Relaxed point defects in MgCd4O5 (R-3m)

Each is one defect in a periodic cell, named by the atoms that it adds and removes. Nearby atoms may have rearranged, and its site needn't be the most stable one. Unless it was free, the lattice is the bulk crystal's, which may come from another functional.

Mg in place of one O atom (Cd128Mg33O159, charge +4), loosely relaxed in r2SCAN+rVV10:
320
Lattice="-12.9362 0 0 -6.4681 -11.2031 0 -6.4681 3.7344 26.8817" pbc="T T T"
O -14.552 -8.405 0.019
O -11.323 -8.403 0.018
O -4.838 -8.358 0.006
O -8.108 -8.346 -0.002
O -12.935 -5.616 0.015
O -9.691 -5.601 0
O -6.468 -5.597 -0.002
O -3.246 -5.605 0.002
O -9.654 -0.012 0.005
O -6.473 -0.012 0.004
Mg -2.008 -1.168 0.929
Mg -6.48 -8.888 0.989
Mg -10.936 -1.179 0.967
Mg -8.13 -6.47 1.145
Mg -4.809 -6.474 1.148
Mg -9.666 -3.813 1.142
Mg -3.263 -3.812 1.141
Mg -6.465 -3.735 1.135
Mg -8.011 -0.93 1.147
Mg -4.927 -0.923 1.141
Mg -16.107 -9.299 1.16
Mg -12.939 -9.328 1.158
Mg -9.775 -9.29 1.159
Mg -14.546 -6.547 1.158
Mg -11.327 -6.545 1.158
Mg -12.933 -3.834 1.154
Cd -12.957 -0.028 2.149
O -14.535 -10.274 2.283
O -11.339 -10.272 2.282
O -16.163 -7.451 2.285
O -12.936 -7.472 2.281
O -9.711 -7.444 2.283
O -6.465 -7.414 2.31
O -14.565 -4.691 2.281
O -11.3 -4.694 2.281
O -8.08 -4.666 2.285
O -4.847 -4.663 2.284
O -9.661 -1.891 2.305
O -6.462 -1.868 2.282
O -3.253 -1.88 2.299
O -17.63 -10.164 2.381
O -8.249 -10.131 2.367
O -12.908 -2.103 2.36
Cd -14.541 -8.396 3.705
Cd -11.327 -8.396 3.706
Cd -17.77 -8.347 3.74
Cd -8.099 -8.341 3.742
Cd -16.162 -5.601 3.72
Cd -12.933 -5.614 3.704
Cd -9.703 -5.602 3.721
Cd -6.463 -5.569 3.724
Cd -14.575 -2.838 3.725
Cd -11.276 -2.846 3.738
Cd -8.059 -2.809 3.72
Cd -4.862 -2.807 3.716
Cd -9.652 -0.01 3.732
Cd -6.464 0.006 3.719
Cd -3.27 0 3.723
Mg -12.918 0.02 4.606
O -16.153 -9.326 5.117
O -12.934 -9.336 5.11
O -9.713 -9.323 5.116
O -17.791 -6.538 5.132
O -14.551 -6.534 5.111
O -11.315 -6.532 5.111
O -8.073 -6.537 5.134
O -12.931 -3.751 5.115
O -16.157 -3.714 5.125
O -9.7 -3.719 5.132
O -6.461 -3.727 5.13
O -8.094 -0.933 5.128
O -4.827 -0.93 5.123
O -19.396 -9.401 5.245
O -14.472 -0.886 5.218
O -11.376 -0.89 5.23
Cd -14.521 -10.266 6.516
Cd -11.345 -10.264 6.514
Cd -12.933 -7.467 6.507
Cd -16.15 -7.44 6.518
Cd -9.717 -7.439 6.519
Cd -6.463 -7.435 6.541
Cd -14.561 -4.691 6.514
Cd -11.303 -4.692 6.517
Cd -8.072 -4.656 6.531
Cd -4.852 -4.656 6.528
Cd -9.674 -1.876 6.537
Cd -6.462 -1.869 6.525
Cd -3.248 -1.873 6.529
Cd -17.633 -10.179 6.575
Cd -8.227 -10.18 6.564
Cd -12.931 -2.033 6.559
O -17.824 -8.435 7.934
O -14.565 -8.408 7.885
O -11.302 -8.408 7.884
O -8.042 -8.438 7.931
O -16.17 -5.594 7.899
O -12.933 -5.582 7.885
O -9.694 -5.593 7.902
O -6.464 -5.599 7.917
O -8.085 -2.792 7.916
O -4.841 -2.791 7.912
O -14.534 -2.737 7.923
O -11.331 -2.739 7.926
O -9.754 -0.013 7.932
O -6.464 -0.001 7.898
O -3.172 -0.011 7.925
Cd -16.14 -9.316 9.336
Cd -12.933 -9.33 9.305
Cd -9.728 -9.316 9.333
Cd -17.783 -6.51 9.327
Cd -14.549 -6.532 9.305
Cd -11.319 -6.533 9.305
Cd -8.084 -6.51 9.327
Cd -12.934 -3.76 9.33
Cd -16.182 -3.737 9.323
Cd -9.684 -3.738 9.325
Cd -6.464 -3.728 9.325
Cd -8.066 -0.937 9.326
Cd -4.863 -0.937 9.323
Cd -19.402 -9.269 9.371
Cd -14.604 -0.961 9.369
Cd -11.263 -0.961 9.371
O -12.935 -1.83 10.613
O -14.523 0.921 10.614
O -11.346 0.921 10.617
O -16.175 -7.461 10.673
O -12.935 -7.465 10.657
O -9.694 -7.462 10.673
O -19.403 -7.448 10.697
O -17.786 -4.66 10.689
O -14.557 -4.658 10.67
O -11.313 -4.658 10.671
O -8.081 -4.661 10.689
O -16.181 -1.87 10.695
O -9.687 -1.871 10.696
O -6.465 -1.864 10.688
O -8.084 0.93 10.672
O -4.848 0.93 10.672
Cd -21.026 -8.387 12.099
Cd -17.783 -8.387 12.099
Cd -14.547 -8.396 12.087
Cd -11.325 -8.396 12.087
Cd -19.403 -5.588 12.108
Cd -16.172 -5.596 12.097
Cd -12.936 -5.604 12.085
Cd -9.7 -5.596 12.097
Cd -17.793 -2.8 12.107
Cd -14.561 -2.806 12.097
Cd -11.311 -2.806 12.097
Cd -8.077 -2.801 12.107
Cd -16.182 0.002 12.097
Cd -12.937 0.004 12.096
Cd -9.69 0.002 12.098
Cd -6.468 0.001 12.096
O -19.406 -9.334 13.438
O -12.937 -3.723 13.435
O -14.553 -0.929 13.437
O -11.321 -0.93 13.437
O -16.165 1.867 13.437
O -9.709 1.867 13.437
O -12.937 -9.331 13.451
O -21.024 -6.531 13.466
O -17.785 -6.53 13.467
O -14.552 -6.532 13.451
O -11.321 -6.532 13.451
O -19.404 -3.73 13.473
O -16.17 -3.733 13.466
O -9.704 -3.733 13.466
O -17.79 -0.928 13.466
O -8.084 -0.928 13.467
Cd -19.406 -7.465 14.871
Cd -16.17 -7.466 14.869
Cd -12.938 -7.466 14.866
Cd -9.706 -7.465 14.868
Cd -17.788 -4.666 14.881
Cd -14.554 -4.668 14.868
Cd -11.322 -4.667 14.868
Cd -8.087 -4.666 14.879
Cd -16.173 -1.866 14.871
Cd -12.938 -1.865 14.865
Cd -9.703 -1.865 14.87
Cd -6.47 -1.864 14.88
Cd -14.555 0.936 14.866
Cd -11.321 0.936 14.865
Cd -8.086 0.937 14.87
Cd -4.855 0.938 14.869
O -21.025 -8.402 16.23
O -17.788 -8.403 16.23
O -14.556 -8.401 16.23
O -11.321 -8.401 16.23
O -19.407 -5.602 16.243
O -16.168 -5.603 16.241
O -12.938 -5.6 16.23
O -9.708 -5.602 16.241
O -17.788 -2.799 16.243
O -14.553 -2.8 16.23
O -11.323 -2.8 16.23
O -8.089 -2.799 16.243
O -16.172 0.003 16.23
O -12.938 0.002 16.226
O -9.705 0.003 16.23
O -6.47 0.005 16.242
Cd -21.025 -6.536 17.631
Cd -17.788 -6.536 17.63
Cd -14.554 -6.537 17.629
Cd -11.323 -6.537 17.629
Cd -19.407 -3.735 17.634
Cd -16.172 -3.736 17.63
Cd -12.938 -3.738 17.624
Cd -9.706 -3.736 17.63
Cd -17.79 -0.933 17.63
Cd -14.557 -0.935 17.622
Cd -11.319 -0.935 17.622
Cd -8.087 -0.933 17.63
Cd -16.175 1.869 17.624
Cd -12.938 1.87 17.622
Cd -9.702 1.869 17.625
Cd -6.47 1.87 17.628
O -22.645 -7.471 19.013
O -19.407 -7.469 19.009
O -16.168 -7.471 19.014
O -12.939 -7.471 19.013
O -21.025 -4.67 19.016
O -17.788 -4.67 19.015
O -14.553 -4.673 19.014
O -11.324 -4.674 19.013
O -19.407 -1.867 19.016
O -16.173 -1.869 19.009
O -12.938 -1.874 19.002
O -9.704 -1.87 19.009
O -17.791 0.936 19.013
O -14.56 0.935 19.001
O -11.317 0.935 19.002
O -8.086 0.936 19.014
Cd -22.643 -5.606 20.393
Cd -19.407 -5.602 20.393
Cd -16.172 -5.606 20.392
Cd -12.939 -5.608 20.395
Cd -21.022 -2.805 20.393
Cd -17.792 -2.805 20.392
Cd -14.556 -2.81 20.383
Cd -11.321 -2.811 20.383
Cd -19.407 -0.002 20.392
Cd -16.178 -0.001 20.383
Cd -12.939 -0.002 20.363
Cd -9.7 -0.001 20.383
Cd -17.793 2.8 20.395
Cd -14.56 2.803 20.383
Cd -11.318 2.803 20.384
Cd -8.085 2.8 20.395
O -21.028 -6.536 21.794
O -17.788 -6.535 21.794
O -14.551 -6.543 21.806
O -11.328 -6.543 21.807
O -19.408 -3.739 21.799
O -16.174 -3.743 21.793
O -12.939 -3.745 21.797
O -9.704 -3.744 21.794
O -17.793 -0.937 21.792
O -14.557 -0.939 21.767
O -11.32 -0.941 21.766
O -8.084 -0.938 21.793
O -16.177 1.866 21.797
O -12.94 1.867 21.766
O -9.702 1.865 21.796
O -6.472 1.869 21.807
Cd -19.41 -7.469 23.145
Cd -16.175 -1.875 23.144
Cd -12.939 -1.86 23.12
Cd -9.703 -1.878 23.145
Cd -14.542 0.922 23.118
Cd -11.338 0.92 23.115
Cd -22.642 -7.469 23.158
Cd -16.177 -7.469 23.156
Cd -12.941 -7.475 23.18
Cd -21.023 -4.672 23.168
Cd -17.793 -4.671 23.167
Cd -14.561 -4.674 23.157
Cd -11.319 -4.676 23.159
Cd -19.407 -1.876 23.166
Cd -17.793 0.924 23.155
Cd -8.087 0.923 23.155
O -22.644 -5.609 24.635
O -19.409 -5.609 24.628
O -16.174 -5.606 24.631
O -21.026 -2.808 24.628
O -17.786 -2.805 24.625
O -14.554 -2.79 24.596
O -11.324 -2.795 24.6
O -19.406 -0.01 24.628
O -16.155 -0.015 24.593
O -12.939 -0.006 24.6
O -9.726 -0.021 24.593
O -14.545 2.788 24.599
O -11.342 2.786 24.594
O -12.942 -5.6 24.655
O -17.781 2.785 24.654
O -8.108 2.782 24.65
Mg -12.941 -3.639 25.597
Mg -16.08 1.804 25.591
Mg -9.809 1.8 25.579
Mg -24.233 -6.527 25.679
Mg -21.01 -6.54 25.694
Mg -17.809 -6.539 25.689
Mg -14.588 -6.524 25.673
Mg -22.635 -3.727 25.693
Mg -19.404 -3.74 25.704
Mg -16.178 -3.721 25.688
Mg -21.034 -0.957 25.688
Mg -17.775 -0.956 25.687
Mg -14.545 -0.935 25.666
Mg -11.333 -0.939 25.668
Mg -19.408 1.821 25.669
Mg -12.942 1.854 25.667
O -17.746 0.87 26.874
O -14.547 0.927 26.878
O -11.323 0.929 26.876
O -8.124 0.867 26.872
O -9.768 3.73 26.876
O -6.492 3.704 26.859

Mg in place of one O atom (Cd128Mg33O159, charge +3, atomic moments summing to 0.6 μB), loosely relaxed in r2SCAN+rVV10:
320
Lattice="-12.9362 0 0 -6.4681 -11.2031 0 -6.4681 3.7344 26.8817" pbc="T T T"
O -14.553 -8.406 0.015
O -11.324 -8.402 0.013
O -4.843 -8.358 -0.001
O -12.935 -5.616 0.011
O -3.246 -5.606 -0.002
O -9.656 -0.017 -0.002
O -6.472 -0.012 -0.001
Mg -2.005 -1.168 0.931
Mg -6.481 -8.893 0.999
Mg -10.941 -1.177 0.976
Mg -9.665 -3.811 1.148
Mg -3.264 -3.811 1.146
Mg -6.466 -3.735 1.14
Mg -4.927 -0.926 1.147
Mg -16.107 -9.299 1.165
Mg -12.939 -9.328 1.167
Mg -9.777 -9.288 1.161
Mg -14.547 -6.547 1.166
Mg -11.327 -6.545 1.167
Mg -8.128 -6.47 1.151
Mg -4.811 -6.474 1.153
Mg -12.931 -3.837 1.158
Mg -8.012 -0.931 1.152
Cd -12.961 -0.031 2.165
O -14.536 -10.274 2.279
O -11.338 -10.272 2.277
O -8.253 -10.12 2.346
O -16.163 -7.452 2.28
O -12.937 -7.473 2.28
O -9.711 -7.445 2.279
O -6.466 -7.407 2.3
O -14.564 -4.692 2.276
O -11.301 -4.695 2.277
O -8.08 -4.665 2.276
O -4.848 -4.662 2.276
O -12.903 -2.11 2.339
O -9.655 -1.894 2.295
O -6.462 -1.869 2.274
O -3.258 -1.883 2.286
O -17.631 -10.163 2.361
Cd -17.774 -8.353 3.743
Cd -14.546 -8.399 3.715
Cd -11.322 -8.397 3.715
Cd -8.095 -8.344 3.747
Cd -16.164 -5.6 3.724
Cd -12.933 -5.609 3.714
Cd -9.701 -5.601 3.725
Cd -6.463 -5.57 3.726
Cd -14.571 -2.83 3.727
Cd -11.277 -2.839 3.742
Cd -8.059 -2.809 3.722
Cd -4.86 -2.806 3.717
Cd -9.661 -0.009 3.735
Cd -6.464 0.004 3.722
Cd -3.263 -0.001 3.726
Mg -12.915 0.022 4.627
O -16.164 -9.332 5.122
O -12.933 -9.335 5.106
O -9.702 -9.329 5.121
O -17.791 -6.535 5.123
O -14.551 -6.533 5.107
O -11.314 -6.532 5.108
O -8.073 -6.532 5.127
O -16.159 -3.715 5.115
O -12.931 -3.739 5.121
O -9.697 -3.72 5.124
O -6.461 -3.727 5.123
O -8.092 -0.934 5.119
O -4.829 -0.932 5.113
O -19.397 -9.383 5.214
O -14.485 -0.892 5.178
O -11.363 -0.898 5.202
Cd -14.525 -10.267 6.517
Cd -11.339 -10.267 6.515
Cd -12.933 -7.466 6.509
Cd -16.154 -7.442 6.519
Cd -9.711 -7.442 6.521
Cd -6.463 -7.439 6.539
Cd -14.561 -4.685 6.516
Cd -11.303 -4.686 6.519
Cd -8.074 -4.656 6.528
Cd -4.85 -4.656 6.524
Cd -9.678 -1.873 6.535
Cd -6.461 -1.867 6.522
Cd -3.243 -1.87 6.525
Cd -17.66 -10.194 6.596
Cd -8.199 -10.196 6.584
Cd -12.931 -2 6.579
O -17.814 -8.419 7.932
O -14.561 -8.406 7.886
O -11.305 -8.406 7.886
O -8.051 -8.421 7.929
O -16.169 -5.593 7.898
O -12.933 -5.585 7.886
O -9.695 -5.594 7.9
O -6.463 -5.596 7.912
O -14.543 -2.753 7.92
O -11.321 -2.756 7.924
O -8.082 -2.793 7.91
O -4.842 -2.792 7.906
O -9.733 -0.012 7.931
O -6.464 0 7.896
O -3.19 -0.012 7.922
Cd -16.143 -9.317 9.333
Cd -12.933 -9.33 9.302
Cd -9.723 -9.318 9.329
Cd -17.783 -6.513 9.321
Cd -14.549 -6.531 9.302
Cd -11.318 -6.532 9.303
Cd -8.083 -6.514 9.32
Cd -12.934 -3.755 9.326
Cd -16.179 -3.736 9.316
Cd -9.687 -3.737 9.319
Cd -6.464 -3.728 9.316
Cd -14.58 -0.947 9.347
Cd -11.286 -0.947 9.349
Cd -8.068 -0.935 9.32
Cd -4.86 -0.935 9.316
Cd -19.401 -9.296 9.35
O -12.934 -1.838 10.631
O -14.53 0.926 10.633
O -11.338 0.926 10.635
O -19.403 -7.458 10.692
O -16.172 -7.46 10.68
O -12.935 -7.465 10.663
O -9.697 -7.461 10.678
O -17.787 -4.66 10.689
O -14.556 -4.66 10.675
O -11.313 -4.661 10.676
O -8.081 -4.661 10.689
O -16.173 -1.865 10.689
O -9.695 -1.866 10.691
O -6.465 -1.864 10.688
O -8.081 0.933 10.68
O -4.849 0.932 10.677
Cd -21.026 -8.392 12.092
Cd -17.783 -8.391 12.093
Cd -14.547 -8.395 12.085
Cd -11.325 -8.396 12.084
Cd -19.403 -5.593 12.097
Cd -16.17 -5.596 12.091
Cd -12.936 -5.603 12.082
Cd -9.702 -5.597 12.09
Cd -17.789 -2.798 12.097
Cd -14.557 -2.803 12.091
Cd -11.315 -2.803 12.091
Cd -8.081 -2.799 12.096
Cd -16.177 0.004 12.091
Cd -12.936 0.004 12.092
Cd -9.694 0.004 12.092
Cd -6.467 0.003 12.092
O -19.406 -9.333 13.449
O -12.937 -3.726 13.447
O -14.554 -0.929 13.449
O -11.32 -0.93 13.449
O -16.168 1.868 13.448
O -9.707 1.869 13.449
O -12.937 -9.331 13.46
O -21.024 -6.531 13.468
O -17.786 -6.531 13.469
O -14.552 -6.532 13.459
O -11.322 -6.532 13.459
O -19.405 -3.73 13.473
O -16.17 -3.732 13.469
O -9.704 -3.732 13.468
O -17.788 -0.929 13.468
O -8.085 -0.929 13.469
Cd -19.406 -7.466 14.867
Cd -16.17 -7.466 14.866
Cd -12.938 -7.466 14.864
Cd -9.706 -7.466 14.865
Cd -17.788 -4.666 14.874
Cd -14.554 -4.667 14.866
Cd -11.322 -4.667 14.865
Cd -8.087 -4.666 14.873
Cd -16.172 -1.865 14.867
Cd -12.938 -1.865 14.863
Cd -9.704 -1.865 14.866
Cd -6.47 -1.864 14.873
Cd -14.556 0.937 14.864
Cd -11.32 0.936 14.863
Cd -8.086 0.938 14.867
Cd -4.854 0.937 14.866
O -21.025 -8.401 16.238
O -17.788 -8.402 16.238
O -14.555 -8.401 16.239
O -11.321 -8.401 16.238
O -19.407 -5.602 16.247
O -16.169 -5.602 16.246
O -12.938 -5.6 16.238
O -9.707 -5.602 16.245
O -17.788 -2.799 16.247
O -14.554 -2.8 16.237
O -11.322 -2.8 16.237
O -8.088 -2.799 16.246
O -16.173 0.002 16.238
O -12.938 0.001 16.235
O -9.704 0.002 16.238
O -6.47 0.004 16.246
Cd -21.025 -6.535 17.629
Cd -17.788 -6.535 17.629
Cd -14.554 -6.536 17.628
Cd -11.323 -6.537 17.627
Cd -19.407 -3.735 17.631
Cd -16.172 -3.736 17.628
Cd -12.938 -3.738 17.624
Cd -9.705 -3.736 17.628
Cd -17.79 -0.933 17.629
Cd -14.556 -0.935 17.622
Cd -11.319 -0.935 17.622
Cd -8.087 -0.933 17.629
Cd -16.175 1.869 17.624
Cd -12.938 1.869 17.622
Cd -9.702 1.868 17.624
Cd -6.47 1.869 17.628
O -22.645 -7.47 19.018
O -19.407 -7.469 19.014
O -16.169 -7.47 19.018
O -12.938 -7.471 19.018
O -21.025 -4.67 19.019
O -17.789 -4.67 19.019
O -14.553 -4.673 19.018
O -11.323 -4.674 19.018
O -19.406 -1.868 19.019
O -16.173 -1.869 19.014
O -12.938 -1.874 19.006
O -9.703 -1.87 19.014
O -17.791 0.935 19.018
O -14.56 0.935 19.006
O -11.317 0.935 19.007
O -8.085 0.935 19.018
Cd -22.643 -5.606 20.394
Cd -19.407 -5.602 20.394
Cd -16.172 -5.605 20.393
Cd -12.939 -5.608 20.396
Cd -21.022 -2.805 20.394
Cd -17.791 -2.805 20.393
Cd -14.557 -2.809 20.384
Cd -11.321 -2.811 20.384
Cd -19.407 -0.002 20.393
Cd -16.177 -0.001 20.384
Cd -12.94 -0.003 20.364
Cd -9.7 -0.002 20.384
Cd -17.793 2.799 20.396
Cd -14.561 2.802 20.384
Cd -11.318 2.802 20.385
Cd -8.085 2.799 20.396
O -21.029 -6.536 21.796
O -17.788 -6.536 21.796
O -14.552 -6.543 21.807
O -11.328 -6.543 21.809
O -19.407 -3.739 21.801
O -16.174 -3.743 21.794
O -12.939 -3.745 21.798
O -9.704 -3.744 21.796
O -17.794 -0.937 21.794
O -14.557 -0.939 21.768
O -11.321 -0.942 21.767
O -8.085 -0.938 21.795
O -16.178 1.866 21.798
O -12.941 1.867 21.767
O -9.702 1.865 21.797
O -6.472 1.868 21.808
Cd -19.41 -7.469 23.147
Cd -16.175 -1.875 23.145
Cd -12.939 -1.86 23.122
Cd -9.704 -1.878 23.147
Cd -14.543 0.922 23.12
Cd -11.339 0.919 23.117
Cd -22.643 -7.47 23.161
Cd -16.177 -7.47 23.158
Cd -12.942 -7.476 23.182
Cd -21.023 -4.673 23.171
Cd -17.793 -4.671 23.169
Cd -14.561 -4.675 23.159
Cd -11.32 -4.676 23.161
Cd -19.406 -1.876 23.169
Cd -17.793 0.924 23.157
Cd -8.087 0.923 23.157
O -22.645 -5.609 24.635
O -19.408 -5.609 24.628
O -16.174 -5.607 24.629
O -21.027 -2.808 24.626
O -17.785 -2.805 24.624
O -14.554 -2.79 24.593
O -11.325 -2.795 24.597
O -19.406 -0.009 24.628
O -16.155 -0.016 24.59
O -12.939 -0.007 24.595
O -9.726 -0.022 24.589
O -14.545 2.787 24.596
O -11.343 2.785 24.591
O -8.109 2.781 24.646
O -12.942 -5.602 24.651
O -17.783 2.786 24.65
Mg -12.941 -3.641 25.604
Mg -16.082 1.805 25.597
Mg -9.81 1.799 25.583
Mg -24.236 -6.528 25.686
Mg -21.01 -6.541 25.699
Mg -17.808 -6.541 25.695
Mg -14.587 -6.525 25.679
Mg -22.637 -3.727 25.698
Mg -19.404 -3.739 25.709
Mg -16.176 -3.721 25.694
Mg -21.035 -0.958 25.693
Mg -17.774 -0.955 25.693
Mg -14.544 -0.934 25.671
Mg -11.334 -0.939 25.672
Mg -19.408 1.822 25.676
Mg -12.943 1.852 25.671
O -14.572 -4.61 26.871
O -16.158 -1.867 26.877
O -12.937 -1.86 26.871
O -17.742 0.873 26.866
O -14.546 0.926 26.87
O -11.326 0.927 26.868
O -8.127 0.868 26.863
O -9.768 3.725 26.868
O -6.496 3.701 26.859
